Relaxed point defects in TiIr3 (Pm-3m)

Each is one defect in a periodic cell, named by the atoms that it adds and removes. Nearby atoms may have rearranged, and its site needn't be the most stable one. Unless it was free, the lattice is the bulk crystal's, which may come from another functional.

One Ti vacancy (Ir36Ti11), relaxed in r2SCAN:
47
Lattice="3.8509 7.7017 3.8509 3.8509 3.8509 -7.7017 -7.7017 3.8509 3.8509" pbc="T T T"
Ir 1.949 3.851 -5.8
Ir 3.849 5.761 -5.795
Ir 1.925 1.925 -3.851
Ti 0.003 3.851 -3.854
Ir 1.927 5.783 -3.851
Ti 3.879 7.702 -3.879
Ir -1.945 5.797 -3.85
Ti -0.011 7.706 -3.848
Ir 5.795 9.642 -3.849
Ir -1.925 3.851 -1.925
Ir 1.932 3.854 -1.924
Ir -3.85 5.797 -1.945
Ir 0.001 5.78 -1.92
Ir 3.851 5.776 -1.925
Ir -1.946 7.703 -1.946
Ir 1.935 7.702 -1.935
Ir 0.001 9.624 -1.918
Ir 3.851 9.62 -1.927
Ir 1.924 11.549 -1.932
Ti -0.001 3.84 -0.001
Ti -3.854 3.851 0.003
Ir -1.92 5.78 0.001
Ir 1.918 5.779 -0.001
Ti -3.848 7.706 -0.011
Ti 0 7.702 0
Ti 3.848 7.698 0.011
Ir -1.918 9.624 0.001
Ir 1.92 9.624 -0.001
Ti 0.001 11.563 0.001
Ir -3.851 1.925 1.925
Ir -5.8 3.851 1.949
Ir -1.924 3.854 1.932
Ir 1.925 3.851 1.925
Ir -3.851 5.783 1.927
Ir -0.001 5.779 1.918
Ir -1.935 7.702 1.935
Ir 1.946 7.701 1.946
Ir -0.001 9.624 1.92
Ir 3.85 9.606 1.945
Ir -1.932 11.549 1.924
Ir -5.795 5.761 3.849
Ti 0.011 7.698 3.848
Ir 1.945 9.606 3.85
Ir -1.925 5.776 3.851
Ti -3.879 7.702 3.879
Ir -1.927 9.62 3.851
Ir -3.849 9.642 5.795

One Ir vacancy (Ir35Ti12), relaxed in r2SCAN:
47
Lattice="3.8509 7.7017 3.8509 3.8509 3.8509 -7.7017 -7.7017 3.8509 3.8509" pbc="T T T"
Ti 3.846 3.868 -7.685
Ir 1.915 3.876 -5.775
Ir 1.919 5.78 -3.877
Ti 0 7.702 -3.851
Ti 3.855 7.684 -3.868
Ir 1.932 9.626 -3.851
Ir 5.776 9.627 -3.851
Ir 1.92 1.926 -3.846
Ir 3.856 5.775 -1.954
Ir -0.005 1.926 -1.897
Ir -1.929 3.856 -1.929
Ir 1.925 3.851 -1.925
Ir -3.852 5.802 -1.924
Ir 0.001 5.784 -1.929
Ir -1.918 7.728 -1.927
Ir 1.942 7.706 -1.926
Ir -0.006 9.627 -1.922
Ir 3.864 9.637 -1.932
Ir -1.915 11.527 -1.927
Ir 1.925 11.553 -1.925
Ti 0.001 3.839 0.01
Ir -1.925 5.776 0
Ir 1.931 5.776 -0.004
Ti -3.852 7.713 -0.01
Ti 0.017 7.692 0.005
Ti 3.851 7.702 0
Ir -1.903 9.625 -0.014
Ir 1.936 9.629 0.001
Ti 3.836 11.549 0.011
Ti 0.011 11.559 0.008
Ir 1.918 13.479 0
Ir -3.845 1.925 1.922
Ir -1.933 3.825 1.927
Ir -3.852 5.769 1.929
Ir 0.001 5.75 1.924
Ir -1.922 7.696 1.929
Ir 1.922 7.699 1.921
Ir 0 9.627 1.925
Ir -1.922 11.556 1.93
Ti -3.836 7.705 3.84
Ti -0.011 7.696 3.842
Ir -1.936 9.625 3.85
Ti -0.017 11.563 3.846
Ir -5.77 5.773 3.877
Ir 1.903 9.629 3.865
Ir -3.864 9.618 5.783
Ir -1.942 11.548 5.777
